Relaxed point defects in Ta5BGe3 (P63/mcm)

Each is one defect in a periodic cell, named by the atoms that it adds and removes. Nearby atoms may have rearranged, and its site needn't be the most stable one. Unless it was free, the lattice is the bulk crystal's, which may come from another functional.

One interstitial H atom (B4Ge12HTa20), relaxed in r2SCAN with the lattice free:
37
Lattice="-3.8279 -6.6491 0.0183 7.6723 -0.0095 0.0183 0.0256 -0.0443 10.7552" pbc="T T T"
Ta 0.059 -4.53 0.02
B 0.022 -0.062 0.034
Ge -2.267 -4.036 1.339
Ta 1.894 -0.057 1.326
Ge 4.619 -0.075 1.348
Ta 2.937 -5.078 1.381
Ge 1.56 -2.735 1.351
Ta -0.901 -1.689 1.397
Ta 0.018 -4.494 2.694
Ta 3.858 -2.277 2.694
B 0.043 -0.04 2.676
Ta -2.874 -5.078 4.044
Ge 2.313 -4.038 4.037
Ge -1.527 -2.709 4.022
Ta 0.972 -1.674 4.006
Ge 3.101 -0.053 4.031
Ta 5.816 -0.043 3.972
B 0.014 -0.048 5.317
Ta 0.007 -4.441 5.367
Ta 3.843 -2.294 5.378
Ge 0.733 -6.666 6.57
Ta 2.906 -5.132 6.739
Ge -2.273 -4.041 6.73
Ge 1.557 -2.733 6.739
Ta 6.751 -1.643 6.653
Ta 1.865 -0.066 6.703
Ta 0.022 -4.522 8.071
Ta 3.863 -2.304 8.071
H 5.489 -1.365 8.071
B 0.011 -0.089 8.053
Ta -2.871 -5.143 9.421
Ge 2.338 -4.086 9.404
Ta 0.935 -1.718 9.404
Ge 3.118 -0.1 9.395
Ta 5.879 -0.133 9.49
Ge -1.48 -2.833 9.573
Ta 3.861 -2.326 10.765
